Relaxed structures from a DFT study of these cases:
- an O vacancy near the interface of amorphous SiO2 on amorphous InGaZnO4
- an O vacancy with added H near the interface of amorphous SiO2 on amorphous InGaZnO4

They can include metastable forms and reference structures, such as a clean host or a free molecule. Learned potentials proposed many of the starting structures, and made any amorphous part.

A periodic cell (Ga20HIn20O149Si35Zn20, net moment 1 μB), relaxed in r2SCAN:
245
Lattice="11 0 0 0 11 0 0 0 26.3236" pbc="T T T"
O 6.455 4.431 0.028
Si 9.325 10.029 0.107
O 4.353 2.698 0.197
O 7.639 9.948 0.163
O 9.841 0.491 0.379
O 6.862 1.83 0.361
O 1.449 7.634 0.487
Zn 8.914 2.068 0.609
Zn 0.284 5.963 0.627
Ga 6.304 0.141 0.733
H 2.19 2.593 0.846
In 5.242 5.942 0.832
O 2.35 10.694 0.882
O 9.342 6.003 1.091
O 6.514 7.555 1.105
O 9.922 9.008 1.247
In 8.455 7.596 1.936
Ga 0.796 8.71 1.994
In 1.937 1.168 2.226
O 8.908 3.239 2.15
O 0.843 4.802 2.179
O 5.974 10.773 2.482
O 4.302 5.418 2.594
Zn 4.514 9.424 2.73
Ga 10.519 3.663 2.853
Zn 2.598 4.406 2.907
O 2.625 8.502 2.866
O 5.91 2.865 3.108
O 0.687 10.306 3.114
O 0.337 2.057 3.228
O 10.86 7.499 3.155
O 3.466 0.007 3.436
Zn 7.768 2.486 3.462
O 3.007 2.636 3.541
Ga 5.551 4.549 3.746
O 8.033 8.552 3.732
Zn 3.571 7.056 3.803
O 6.984 5.683 3.94
Zn 7.325 10.311 3.868
In 5.025 1.242 4.051
Zn 0.529 5.97 4.136
O 8.496 0.833 4.214
Ga 2.164 9.911 4.176
O 5.036 8.239 4.297
O 10.23 4.49 4.544
In 10.58 0.648 4.614
O 2.408 5.704 4.561
In 9.839 8.26 4.819
Zn 6.745 7.416 4.939
Ga 2.523 2.207 5.282
O 6.125 10.908 5.312
O 1.664 0.593 5.42
O 4.745 4.601 5.42
O 7.206 3.126 5.538
In 8.288 4.936 5.453
O 2.554 9.03 5.712
O 10.541 9.882 5.786
O 8.591 6.957 5.912
O 4.234 1.913 5.955
O 0.196 6.978 6.027
Zn 4.984 9.336 5.998
Ga 3.108 5.001 6.224
O 10.057 1.846 6.312
In 7.881 1.243 6.361
O 1.816 3.568 6.357
Zn 10.807 3.635 6.357
Ga 5.58 3.519 6.731
Ga 1.744 7.693 6.661
O 6.2 7.956 6.944
O 9.426 4.767 7.311
O 2.919 6.455 7.293
In 1.952 10.561 7.287
Ga 9.945 6.628 7.468
O 8.114 10.53 7.519
O 6.105 1.854 7.628
O 6.606 4.921 7.609
O 4.179 10.155 7.584
Ga 4.493 0.967 7.716
Zn 9.99 9.896 7.667
O 3.976 3.989 7.895
Ga 7.5 8.836 7.913
O 2.726 1.317 8.21
O 1.524 8.679 8.246
O 9.218 8.149 8.276
Zn 10.326 1.694 8.378
Ga 2.363 3.095 8.439
Zn 5.681 6.598 8.369
O 0.286 0.036 8.501
O 8.462 2.237 8.458
Ga 7.932 4.037 8.621
O 0.35 6.18 8.724
O 0.524 3.269 8.781
Ga 6.809 1.476 9.408
In 2.267 6.949 9.403
O 4.32 7.611 9.438
Ga 10.743 4.718 9.644
O 6.818 9.061 9.627
O 5.014 0.705 9.688
In 4.735 9.593 9.763
O 6.6 3.314 9.925
Zn 4.815 4.11 9.851
O 8.914 4.941 9.923
Zn 0.884 9.67 10.026
O 3.112 3.058 10.236
O 6.251 6.097 10.417
O 3.437 5.569 10.583
O 2.815 10.129 10.733
O 7.645 0.705 10.85
In 8.33 9.651 10.927
O 10.281 10.351 10.884
In 3.101 1.142 10.955
O 1.363 8.009 11.079
Ga 7.898 5.856 11.228
O 0.498 5.008 11.311
Ga 4.75 6.726 11.312
O 9.735 2.54 11.421
Zn 2.312 4.263 11.523
O 8.941 7.306 11.677
Ga 10.545 0.925 11.842
In 7.71 2.651 11.828
O 1.244 1.636 11.958
O 4.751 8.511 11.993
O 5.673 2.52 12.329
In 0.118 6.93 12.354
Zn 10.535 3.869 12.606
O 7.594 4.645 12.587
In 2.677 8.95 12.706
O 7.577 9.497 12.865
O 3.566 1.111 13.035
O 4.549 5.724 13.056
O 9.903 0.087 13.431
O 2.173 6.884 13.371
Si 5.072 1.535 13.507
O 2.428 4.18 13.452
Ga 5.746 9.2 13.493
O 5.904 0.141 13.624
Zn 8.504 7.903 13.559
O 10.261 5.522 13.678
O 10.398 8.421 13.7
O 1.359 10.199 13.726
Zn 7.884 0.209 13.825
In 5.927 4.214 13.881
Si 3.094 5.637 13.873
In 1.876 2.039 13.995
O 8.188 2.122 14.027
O 10.832 2.714 14.13
Si 10.832 9.918 14.137
O 6.596 7.719 14.341
O 4.06 9.221 14.46
O 5.057 2.524 14.758
Si 9.447 2.58 14.974
Si 9.75 5.481 15.212
O 8.629 6.672 15.385
O 9.072 4.055 15.541
O 6.35 5.279 15.52
O 3.399 5.67 15.459
Si 6.97 6.723 15.58
O 10.418 10.067 15.714
O 2.032 2.013 15.986
Si 4.04 9.684 16.032
O 9.725 1.592 16.22
O 10.987 5.72 16.208
O 5.396 10.544 16.232
O 7.915 10.791 16.344
O 2.753 10.538 16.464
Si 9.517 0.044 16.627
O 4.4 3.738 16.972
Si 3.581 5.103 16.969
O 6.611 7.415 16.989
O 4.167 8.433 17.029
Si 2.456 1.001 17.139
Si 6.532 0.178 17.16
O 6.311 1.772 17.305
O 2.095 4.875 17.591
Si 0.599 5.484 17.674
Si 5.218 7.496 17.819
Si 4.978 2.541 17.86
O 4.425 6.101 17.933
O 3.791 1.442 17.974
O 9.873 10.798 18.171
O 1.284 0.853 18.252
O 0.675 6.952 18.354
O 10.636 4.527 18.564
O 6.561 10.524 18.639
Si 10.921 0.658 19.074
O 5.711 8.094 19.247
O 5.431 3.17 19.29
O 10.157 2.052 19.379
O 2.702 8.18 19.583
Si 10.446 3.56 19.847
Si 1.339 7.32 19.765
Si 5.937 9.609 19.809
O 4.442 10.072 20.26
O 1.711 5.96 20.546
O 0.208 10.888 20.456
O 3.254 3.748 20.597
Si 4.854 3.87 20.611
O 0.321 8.24 20.621
O 0.776 3.511 20.744
O 9.276 4.106 20.846
O 5.16 5.459 20.754
Si 3.429 8.945 20.822
O 6.848 9.676 21.131
Si 1.955 4.494 21.166
Si 0.672 9.645 21.366
O 4.204 7.824 21.707
O 2.267 9.68 21.671
O 5.444 3.116 21.899
Si 5.085 6.502 21.988
O 6.621 6.879 22.285
Si 9.047 3.866 22.433
O 7.944 2.713 22.634
O 6.192 0.732 22.69
Si 6.849 10.25 22.662
O 2.057 4.701 22.766
O 10.917 9.679 22.775
Si 6.401 2.309 22.893
O 9.001 7.85 22.952
O 8.417 10.433 23.055
O 10.425 3.502 23.189
O 8.485 5.229 23.174
O 4.437 5.765 23.299
Si 7.871 6.749 23.265
Si 9.513 9.319 23.445
O 6.121 9.266 23.692
Si 2.984 5.342 23.912
O 5.981 2.748 24.389
O 2.296 6.692 24.512
Si 10.8 3.672 24.774
O 7.435 6.817 24.846
O 9.73 9.311 25.038
O 3.014 1.136 25.1
O 3.191 4.213 25.064
O 2.741 9.326 25.085
O 1.109 2.832 25.186
O 10.828 5.241 25.215
O 9.347 3.255 25.494
Si 2.628 7.799 25.65
In 6.125 8.52 25.559
Si 2.754 2.692 25.684
In 8.498 5.169 25.757
Si 3.225 10.701 25.853
Si 5.851 2.931 25.978
O 4.172 7.433 26.142
O 4.85 10.394 26.175

A periodic cell (Ga20HIn20O149Si35Zn20, net moment 1 μB), relaxed in r2SCAN:
245
Lattice="11 0 0 0 11 0 0 0 26.3236" pbc="T T T"
O 7.627 9.969 0.149
Si 9.317 10.054 0.125
O 9.761 0.533 0.443
O 6.713 1.913 0.424
H 2.174 2.535 0.456
Zn 0.423 5.791 0.549
O 1.491 7.53 0.494
Zn 8.835 2.131 0.612
O 4.521 3.661 0.602
Ga 6.31 0.166 0.728
O 2.215 10.697 0.748
In 5.332 5.841 0.91
O 9.521 6.016 0.987
O 6.592 7.5 1.146
O 9.954 9.003 1.219
In 8.566 7.521 1.946
Ga 0.837 8.606 1.978
Zn 3.033 3.994 2.127
O 1.106 4.645 2.079
O 9.022 3.264 2.159
In 1.94 0.955 2.3
O 6.08 10.753 2.482
O 4.35 5.413 2.707
Zn 4.681 9.323 2.73
Ga 10.687 3.605 2.819
O 2.705 8.41 2.812
O 10.927 7.385 3.126
O 0.763 10.188 3.117
O 0.382 1.955 3.199
O 6 2.833 3.162
O 3.088 2.498 3.385
O 3.559 10.871 3.371
Zn 7.873 2.482 3.47
O 8.155 8.518 3.721
Ga 5.631 4.514 3.803
Zn 3.679 6.988 3.785
O 7.079 5.641 3.913
Zn 7.441 10.274 3.869
In 5.094 1.163 4.02
Zn 0.776 5.872 4.031
Ga 2.272 9.767 4.143
O 8.573 0.822 4.221
O 5.15 8.194 4.294
O 10.407 4.471 4.486
In 10.648 0.6 4.657
In 9.953 8.169 4.827
O 2.449 6.084 4.929
Zn 6.846 7.379 4.945
Ga 2.592 2.196 5.19
O 6.208 10.86 5.296
O 1.752 0.561 5.351
In 8.45 4.91 5.384
O 4.802 4.573 5.451
O 7.308 3.139 5.567
O 2.659 8.981 5.717
O 10.621 9.827 5.775
O 4.287 1.872 5.886
O 8.626 6.924 5.903
Zn 5.06 9.301 5.995
O 0.22 6.958 6.094
O 10.124 1.838 6.314
O 1.892 3.553 6.26
Ga 3.194 4.969 6.303
In 7.939 1.22 6.363
Zn 10.903 3.62 6.381
Ga 1.901 7.519 6.557
Ga 5.673 3.508 6.744
O 6.241 7.922 6.96
In 2 10.482 7.234
O 9.48 4.741 7.299
O 3.039 6.38 7.455
Ga 10.013 6.604 7.512
O 8.197 10.487 7.483
O 6.149 1.819 7.609
O 4.253 10.134 7.574
Ga 4.523 0.954 7.669
O 6.623 4.903 7.668
Zn 10.062 9.813 7.655
O 4.025 3.892 7.899
Ga 7.542 8.816 7.907
O 2.755 1.266 8.154
O 1.583 8.61 8.182
O 9.243 8.11 8.303
Zn 10.369 1.639 8.362
Zn 5.689 6.594 8.391
O 8.504 2.204 8.459
Ga 2.414 3.027 8.46
O 0.344 10.987 8.47
Ga 7.984 4.014 8.612
O 0.571 3.241 8.735
O 0.382 6.144 8.777
Ga 6.837 1.452 9.412
In 2.299 6.949 9.418
O 4.362 7.617 9.503
O 6.851 9.075 9.611
O 5.04 0.707 9.683
Ga 10.792 4.665 9.662
In 4.769 9.601 9.747
Zn 4.856 4.098 9.848
O 6.638 3.284 9.93
O 8.957 4.9 9.933
Zn 0.943 9.647 9.987
O 3.143 3.023 10.248
O 6.285 6.087 10.434
O 3.494 5.543 10.592
O 2.855 10.116 10.748
O 7.676 0.684 10.864
In 8.377 9.616 10.906
O 10.325 10.327 10.854
In 3.163 1.12 10.996
O 1.394 8.001 11.093
Ga 7.935 5.839 11.223
O 0.548 4.967 11.325
Ga 4.784 6.724 11.329
O 9.772 2.515 11.411
Zn 2.374 4.255 11.538
O 8.968 7.297 11.665
Ga 10.585 0.896 11.819
In 7.738 2.652 11.814
O 1.282 1.604 11.967
O 4.768 8.495 12.045
In 0.142 6.907 12.347
O 5.706 2.507 12.358
Zn 10.569 3.836 12.604
O 7.615 4.638 12.59
In 2.7 8.93 12.73
O 7.582 9.469 12.831
O 3.606 1.108 13.078
O 4.574 5.721 13.091
O 9.931 0.061 13.404
O 2.189 6.864 13.396
O 2.462 4.165 13.47
Ga 5.761 9.197 13.525
Si 5.113 1.536 13.55
O 10.227 5.5 13.634
Zn 8.513 7.891 13.555
O 5.937 0.132 13.656
Zn 7.916 0.205 13.707
O 10.409 8.393 13.695
O 1.373 10.165 13.761
In 5.964 4.22 13.901
Si 3.119 5.623 13.904
In 1.897 2.033 13.995
O 8.216 2.1 14.004
O 10.856 2.695 14.141
Si 10.836 9.89 14.14
O 6.64 7.757 14.41
O 4.08 9.221 14.506
O 5.11 2.532 14.797
Si 9.462 2.553 14.968
Si 9.752 5.454 15.178
O 8.652 6.65 15.409
O 9.079 4.03 15.529
O 6.353 5.298 15.546
O 3.415 5.65 15.496
Si 6.998 6.731 15.629
O 10.363 10.033 15.703
O 2.095 2.025 15.978
O 0.038 5.684 16.114
Si 4.053 9.702 16.07
O 9.722 1.558 16.211
O 5.371 10.616 16.269
O 2.736 10.521 16.498
O 7.89 10.78 16.455
Si 9.496 0.017 16.643
Si 3.581 5.129 17.026
Si 2.465 1.004 17.137
O 4.383 3.751 17.088
O 6.655 7.402 17.057
O 4.228 8.47 17.088
Si 6.508 0.202 17.23
O 6.311 1.8 17.398
O 2.078 4.968 17.642
Si 0.566 5.54 17.62
Si 4.955 2.529 17.945
Si 5.258 7.511 17.876
O 3.785 1.414 18.006
O 4.44 6.128 17.979
O 1.269 0.923 18.226
O 0.555 7.046 18.233
O 9.911 10.777 18.178
O 10.559 4.603 18.49
O 6.471 10.544 18.711
Si 10.907 0.729 19.039
O 10.079 2.103 19.256
O 5.724 8.097 19.326
O 5.341 3.075 19.434
O 2.587 8.188 19.553
Si 10.309 3.613 19.744
Si 1.153 7.439 19.667
Si 5.871 9.627 19.889
O 4.349 10.009 20.323
O 3.095 3.993 20.425
O 0.234 0.067 20.471
O 1.378 6.076 20.494
O 0.156 8.428 20.472
O 0.612 3.582 20.688
Si 4.677 3.844 20.671
O 9.059 4.105 20.679
Si 3.32 8.877 20.83
O 5.231 5.361 20.855
Si 1.762 4.624 21.051
O 6.741 9.799 21.234
Si 0.588 9.75 21.32
O 4.036 7.693 21.695
O 2.166 9.622 21.686
O 4.918 3.017 22.044
Si 5.006 6.445 22.032
Si 8.775 3.966 22.265
O 6.482 6.978 22.37
O 7.489 3.044 22.556
O 1.897 4.812 22.646
O 10.815 9.815 22.718
Si 6.746 10.362 22.772
O 6.057 0.827 22.875
O 8.894 8.034 22.871
Si 6.061 2.426 23.016
O 10.109 3.411 22.992
O 8.511 5.41 23.006
O 8.32 10.595 23.136
Si 7.83 6.882 23.216
O 4.359 5.645 23.317
Si 9.433 9.468 23.435
Si 2.887 5.186 23.846
O 6.063 9.337 23.794
O 5.706 2.86 24.543
Si 10.526 3.464 24.558
O 2.938 3.815 24.741
O 2.314 6.468 24.664
O 0.723 2.386 24.787
O 7.522 6.902 24.821
O 3.058 1.032 24.992
O 9.725 9.403 25.016
O 10.87 4.95 25.138
O 2.8 9.187 25.09
Si 2.264 2.437 25.276
O 9.113 3.173 25.342
In 6.167 8.478 25.621
In 8.625 5.249 25.66
Si 2.703 7.665 25.696
Si 3.219 10.6 25.824
Si 5.859 3.188 26.125
O 4.247 7.334 26.179
O 6.758 4.556 26.321
O 4.81 10.386 26.259

A periodic cell (Ga20HIn20O149Si35Zn20, charge +1), relaxed in r2SCAN:
245
Lattice="11 0 0 0 11 0 0 0 26.3236" pbc="T T T"
O 6.441 4.434 0.038
Si 9.313 10.039 0.106
O 4.337 2.713 0.217
O 7.625 9.936 0.183
O 9.817 0.5 0.396
O 6.842 1.831 0.369
O 1.436 7.635 0.496
Zn 8.893 2.079 0.611
Zn 0.256 5.975 0.64
Ga 6.293 0.139 0.736
In 5.225 5.934 0.803
H 2.175 2.599 0.866
O 2.316 10.684 0.887
O 9.305 6.02 1.085
O 6.475 7.557 1.103
O 9.917 9.016 1.244
In 8.423 7.628 1.896
Ga 0.795 8.725 1.983
In 1.922 1.176 2.219
O 8.897 3.239 2.164
O 0.826 4.806 2.187
O 5.962 10.773 2.487
O 4.302 5.414 2.571
Zn 4.499 9.435 2.726
Ga 10.508 3.66 2.861
Zn 2.589 4.408 2.899
O 2.636 8.512 2.861
O 5.899 2.86 3.109
O 10.874 7.505 3.146
O 0.677 10.307 3.115
O 0.331 2.059 3.24
O 3.45 0.019 3.432
Zn 7.757 2.487 3.47
O 2.995 2.643 3.54
Ga 5.537 4.545 3.738
O 8.025 8.557 3.708
Zn 3.561 7.066 3.813
O 6.965 5.678 3.938
Zn 7.313 10.313 3.873
In 5.011 1.244 4.051
Zn 0.522 5.968 4.128
O 8.481 0.833 4.222
Ga 2.153 9.92 4.174
O 5.033 8.24 4.295
O 10.216 4.495 4.546
O 2.406 5.707 4.546
In 10.568 0.65 4.617
In 9.832 8.256 4.794
Zn 6.74 7.417 4.933
Ga 2.509 2.207 5.279
O 6.107 10.907 5.308
O 1.653 0.591 5.42
O 4.731 4.602 5.409
In 8.273 4.938 5.449
O 7.196 3.129 5.529
O 2.541 9.027 5.703
O 10.513 9.878 5.767
O 4.223 1.919 5.947
O 8.576 6.961 5.88
O 0.181 6.98 6.012
Zn 4.973 9.336 6
Ga 3.096 5.002 6.219
O 10.046 1.851 6.31
O 1.801 3.575 6.338
In 7.876 1.256 6.369
Zn 10.794 3.639 6.368
Ga 5.561 3.524 6.727
Ga 1.726 7.694 6.654
O 6.194 7.962 6.943
O 9.407 4.778 7.296
O 2.904 6.459 7.28
In 1.947 10.56 7.288
Ga 9.935 6.63 7.456
O 8.108 10.53 7.498
O 6.09 1.861 7.621
O 6.591 4.928 7.592
O 4.163 10.16 7.575
Ga 4.48 0.971 7.715
Zn 9.982 9.894 7.655
O 3.956 3.995 7.881
Ga 7.488 8.848 7.917
O 2.71 1.327 8.188
O 9.204 8.149 8.249
O 1.498 8.683 8.231
Zn 10.307 1.695 8.385
O 8.446 2.248 8.448
Ga 2.346 3.101 8.432
Zn 5.67 6.609 8.375
O 0.272 0.039 8.485
Ga 7.908 4.046 8.621
O 0.341 6.18 8.705
O 0.504 3.283 8.757
Ga 6.784 1.491 9.409
In 2.249 6.963 9.398
O 4.3 7.625 9.425
Ga 10.724 4.728 9.637
O 6.809 9.078 9.627
O 4.993 0.711 9.677
In 4.723 9.6 9.78
O 6.578 3.327 9.914
Zn 4.794 4.115 9.858
O 8.895 4.966 9.902
Zn 0.86 9.684 10.031
O 3.089 3.064 10.224
O 6.229 6.109 10.403
O 3.419 5.576 10.566
O 2.793 10.142 10.72
O 7.621 0.715 10.84
O 10.254 10.378 10.864
In 3.072 1.153 10.959
In 8.307 9.668 10.954
O 1.341 8.019 11.066
Ga 7.878 5.867 11.221
O 0.478 5.02 11.3
Ga 4.73 6.731 11.312
O 9.71 2.558 11.405
Zn 2.291 4.273 11.516
O 8.913 7.322 11.668
Ga 10.519 0.945 11.844
In 7.688 2.645 11.843
O 1.219 1.655 11.947
O 4.732 8.524 11.978
O 5.643 2.527 12.31
In 0.101 6.942 12.353
Zn 10.509 3.886 12.6
O 7.57 4.651 12.571
In 2.657 8.961 12.71
O 7.559 9.508 12.885
O 3.539 1.121 13.029
O 4.527 5.731 13.04
O 9.871 0.096 13.418
O 2.405 4.191 13.439
O 2.156 6.894 13.354
Si 5.047 1.544 13.494
Ga 5.722 9.208 13.495
O 5.878 0.15 13.608
Zn 8.482 7.904 13.564
O 10.242 5.537 13.673
O 10.378 8.434 13.685
O 1.331 10.217 13.702
Zn 7.853 0.208 13.889
In 5.908 4.224 13.88
Si 3.073 5.645 13.865
In 1.851 2.053 13.994
O 8.161 2.131 14.022
O 10.804 2.72 14.113
Si 10.807 9.933 14.125
O 6.559 7.713 14.324
O 4.034 9.228 14.451
O 5.036 2.534 14.743
Si 9.424 2.595 14.967
Si 9.728 5.497 15.21
O 3.381 5.676 15.447
O 8.602 6.688 15.369
O 9.048 4.07 15.527
O 6.332 5.283 15.518
Si 6.941 6.731 15.573
O 10.394 10.082 15.701
O 2.002 2.027 15.982
Si 4.013 9.694 16.026
O 9.704 1.607 16.211
O 10.956 5.733 16.214
O 5.374 10.548 16.215
O 7.89 10.811 16.311
O 2.727 10.553 16.447
Si 9.495 0.059 16.617
O 4.378 3.743 16.963
Si 3.556 5.107 16.962
O 6.581 7.43 16.976
O 4.138 8.446 17.025
Si 6.507 0.185 17.148
Si 2.426 1.011 17.134
O 6.282 1.776 17.298
O 2.069 4.875 17.577
Si 0.575 5.485 17.677
Si 5.19 7.506 17.812
Si 4.95 2.546 17.856
O 4.399 6.11 17.922
O 3.761 1.45 17.968
O 1.25 0.855 18.241
O 9.836 10.811 18.162
O 0.659 6.948 18.366
O 10.614 4.525 18.568
O 6.547 10.521 18.621
Si 10.89 0.659 19.071
O 5.688 8.099 19.24
O 5.403 3.176 19.286
O 10.132 2.053 19.389
O 2.686 8.182 19.584
Si 1.33 7.313 19.774
Si 5.918 9.615 19.798
Si 10.423 3.562 19.853
O 4.424 10.082 20.249
O 0.178 10.874 20.443
O 3.236 3.724 20.623
Si 4.834 3.873 20.612
O 1.716 5.953 20.551
O 0.311 8.226 20.638
O 5.117 5.468 20.747
O 0.752 3.514 20.752
Si 3.412 8.958 20.817
O 9.257 4.111 20.86
O 6.826 9.684 21.125
Si 1.94 4.486 21.174
Si 0.654 9.643 21.362
O 4.19 7.843 21.711
O 2.249 9.694 21.666
O 5.455 3.14 21.899
Si 5.058 6.511 21.98
O 6.6 6.873 22.279
Si 9.035 3.871 22.446
O 6.173 0.741 22.692
O 7.939 2.714 22.667
Si 6.827 10.259 22.654
O 2.036 4.693 22.777
O 10.899 9.683 22.773
Si 6.391 2.317 22.897
O 8.977 7.853 22.964
O 8.394 10.437 23.055
O 10.416 3.514 23.204
O 8.468 5.233 23.204
O 4.415 5.778 23.301
Si 7.844 6.755 23.264
Si 9.494 9.327 23.44
O 6.098 9.277 23.69
Si 2.966 5.345 23.911
O 5.956 2.75 24.396
O 2.269 6.69 24.517
Si 10.791 3.681 24.785
O 7.398 6.825 24.848
O 9.713 9.326 25.036
O 3.005 1.141 25.124
O 3.186 4.226 25.077
O 2.731 9.323 25.092
O 1.101 2.845 25.208
O 10.811 5.25 25.23
O 9.337 3.266 25.508
In 6.1 8.526 25.548
Si 2.608 7.795 25.648
Si 2.746 2.703 25.693
In 8.493 5.184 25.729
Si 3.204 10.698 25.863
Si 5.833 2.933 25.983
O 4.152 7.42 26.141
O 4.829 10.384 26.201

A periodic cell (Ga20HIn20O149Si35Zn20, charge +3), relaxed in r2SCAN:
245
Lattice="11 0 0 0 11 0 0 0 26.3236" pbc="T T T"
O 7.618 9.976 0.089
Si 9.309 9.979 0.11
O 2.477 1.128 0.151
O 9.836 0.438 0.418
O 6.871 1.928 0.367
O 4.63 3.509 0.399
Zn 0.424 5.752 0.508
Zn 8.963 2.059 0.629
O 1.419 7.527 0.565
Ga 6.347 0.212 0.652
In 5.363 5.887 0.878
O 9.527 5.967 1.01
O 6.652 7.483 1.13
O 9.845 8.935 1.265
O 0.974 4.592 2.019
In 8.546 7.394 2.084
Ga 0.604 8.512 2.072
In 1.903 1.054 2.239
O 8.956 3.205 2.17
O 6.182 10.918 2.422
O 4.37 5.383 2.603
Ga 10.577 3.662 2.834
Zn 2.67 4.318 2.913
O 0.751 10.309 2.924
O 2.239 8.227 3.032
O 5.974 2.879 3.113
O 3.494 10.794 3.058
O 0.35 2.019 3.179
O 10.584 7.361 3.216
Zn 5.064 9.478 3.153
O 3.056 2.489 3.475
Zn 7.817 2.47 3.503
Zn 3.515 6.957 3.67
Ga 5.651 4.565 3.756
O 7.998 8.547 3.788
In 4.961 1.233 3.87
O 7.127 5.667 3.885
Zn 7.432 10.36 3.992
Ga 2.217 9.8 4.066
Zn 0.545 5.992 4.25
O 5.019 7.956 4.268
O 8.548 0.855 4.35
O 10.303 4.461 4.529
O 2.409 5.574 4.512
In 10.672 0.653 4.624
In 9.774 8.29 4.933
O 5.728 10.557 4.947
Zn 6.767 7.35 4.996
O 1.823 0.525 5.268
Ga 2.636 2.168 5.321
O 4.844 4.63 5.412
O 7.305 3.124 5.539
In 8.38 4.923 5.473
O 2.691 9.022 5.68
O 10.781 9.849 5.712
O 4.399 1.921 5.86
O 8.602 6.93 5.971
O 0.234 7.003 6.033
Zn 4.835 9.139 6.054
Ga 3.19 4.991 6.202
O 10.258 1.841 6.342
O 1.911 3.554 6.306
Zn 10.929 3.655 6.42
In 8.133 1.388 6.501
Ga 1.808 7.704 6.638
Ga 5.651 3.489 6.713
O 6.21 7.91 6.941
O 8.22 10.376 7.037
In 2.006 10.544 7.233
O 9.522 4.764 7.303
O 2.97 6.449 7.25
Ga 10.012 6.625 7.518
O 6.212 1.774 7.613
O 6.692 4.888 7.587
Zn 10.073 9.893 7.611
O 4.211 10.133 7.625
Ga 4.565 0.933 7.676
Ga 7.538 8.852 7.837
O 4.058 3.975 7.864
O 2.777 1.365 7.96
O 9.268 8.182 8.239
O 1.571 8.68 8.208
Ga 2.453 3.091 8.438
Zn 5.75 6.578 8.406
O 0.352 0.023 8.459
Zn 10.456 1.707 8.504
O 8.575 2.236 8.476
O 0.611 3.308 8.75
Ga 7.983 4.029 8.654
O 0.415 6.184 8.734
In 2.324 6.968 9.406
O 4.366 7.619 9.433
Ga 6.751 1.484 9.482
O 6.885 9.231 9.52
O 4.983 0.738 9.673
Ga 10.807 4.726 9.668
In 4.765 9.599 9.798
O 6.636 3.322 9.909
Zn 4.854 4.114 9.871
O 8.972 4.972 9.905
Zn 0.939 9.686 10.055
O 3.157 3.024 10.214
O 6.305 6.134 10.399
O 3.502 5.55 10.557
O 2.851 10.15 10.747
O 7.669 0.712 10.845
O 10.313 10.408 10.824
In 8.379 9.645 10.946
In 3.164 1.149 11.059
O 1.411 8.011 11.071
Ga 7.948 5.872 11.232
O 0.561 5.006 11.319
Ga 4.793 6.722 11.335
O 9.78 2.551 11.394
Zn 2.372 4.254 11.523
O 8.965 7.346 11.646
Ga 10.591 0.939 11.864
In 7.758 2.634 11.879
O 1.288 1.662 11.974
O 4.79 8.522 11.993
O 5.7 2.488 12.311
In 0.171 6.933 12.37
Zn 10.579 3.868 12.615
O 7.606 4.649 12.562
In 2.717 8.947 12.76
O 7.598 9.496 12.857
O 3.607 1.119 13.11
O 4.589 5.732 13.052
O 9.919 0.072 13.405
O 2.473 4.181 13.444
O 2.214 6.88 13.375
Si 5.129 1.546 13.542
Ga 5.774 9.205 13.531
O 10.236 5.528 13.637
Zn 8.53 7.904 13.572
O 5.943 0.14 13.66
O 10.425 8.417 13.682
O 1.371 10.201 13.724
Zn 7.915 0.193 13.858
In 5.985 4.247 13.919
Si 3.137 5.634 13.888
In 1.904 2.066 14.03
O 8.22 2.115 14.021
O 10.852 2.699 14.128
Si 10.844 9.914 14.142
O 6.638 7.741 14.371
O 4.091 9.207 14.494
O 5.151 2.556 14.774
Si 9.472 2.574 14.988
Si 9.77 5.486 15.193
O 8.662 6.683 15.4
O 9.098 4.058 15.529
O 3.456 5.643 15.468
O 6.378 5.314 15.558
Si 7.006 6.755 15.627
O 10.377 10.052 15.701
O 2.084 2.045 16.004
O 0.051 5.72 16.13
Si 4.053 9.688 16.073
O 9.726 1.567 16.22
O 5.39 10.573 16.268
O 7.898 10.781 16.439
O 2.743 10.533 16.458
Si 9.507 0.023 16.658
O 4.403 3.722 17.043
Si 3.613 5.108 17
O 6.643 7.455 17.031
Si 2.463 0.997 17.143
O 4.191 8.454 17.094
Si 6.511 0.17 17.247
O 6.312 1.767 17.412
O 2.113 4.951 17.611
Si 0.602 5.517 17.627
Si 4.957 2.515 17.933
Si 5.249 7.503 17.867
O 3.786 1.4 18.006
O 4.476 6.097 17.956
O 1.27 0.889 18.229
O 9.907 10.764 18.19
O 0.586 6.984 18.317
O 10.622 4.537 18.473
O 6.464 10.503 18.727
Si 10.918 0.698 19.058
O 10.09 2.07 19.29
O 5.707 8.054 19.331
O 5.317 3.101 19.413
O 2.605 8.106 19.644
Si 10.348 3.583 19.741
Si 1.154 7.387 19.755
Si 5.873 9.573 19.904
O 4.366 9.946 20.401
O 0.261 0.042 20.489
O 3.082 4.011 20.497
O 0.156 8.408 20.515
O 0.62 3.541 20.734
Si 4.666 3.831 20.672
O 9.107 4.135 20.661
O 1.338 6.062 20.665
O 5.229 5.333 20.93
Si 3.325 8.824 20.909
Si 1.741 4.591 21.143
Si 0.596 9.73 21.349
O 6.764 9.704 21.251
O 4.01 7.642 21.82
O 2.166 9.581 21.755
O 4.926 2.956 22.014
Si 4.978 6.388 22.118
Si 8.801 3.914 22.223
O 7.54 2.943 22.427
O 6.451 6.929 22.467
O 10.801 9.811 22.745
O 6.066 0.761 22.841
O 1.876 4.69 22.775
O 8.925 7.951 22.845
Si 6.72 10.282 22.774
Si 6.116 2.356 22.902
O 10.113 3.346 22.991
O 8.491 5.318 23.044
Si 7.853 6.814 23.203
O 8.273 10.474 23.232
O 4.33 5.552 23.417
Si 9.438 9.383 23.444
O 5.94 9.321 23.815
Si 2.856 5.123 23.954
O 3.051 0.888 24.259
O 5.842 2.852 24.443
Si 10.516 3.421 24.547
O 0.668 2.288 24.831
O 2.361 6.423 24.832
O 7.586 6.887 24.824
O 2.878 3.652 24.892
Si 2.239 2.109 25.009
O 9.733 9.271 25.037
O 10.903 4.904 25.108
O 9.125 3.158 25.372
O 2.646 9.356 25.438
Si 3.324 10.844 25.524
In 8.687 5.256 25.638
In 6.288 8.443 25.587
Si 2.671 7.715 25.834
Si 6.084 3.16 25.987
H 3.916 3.594 26.042
O 4.795 10.67 26.133
O 6.79 4.596 26.311
O 4.243 7.443 26.261
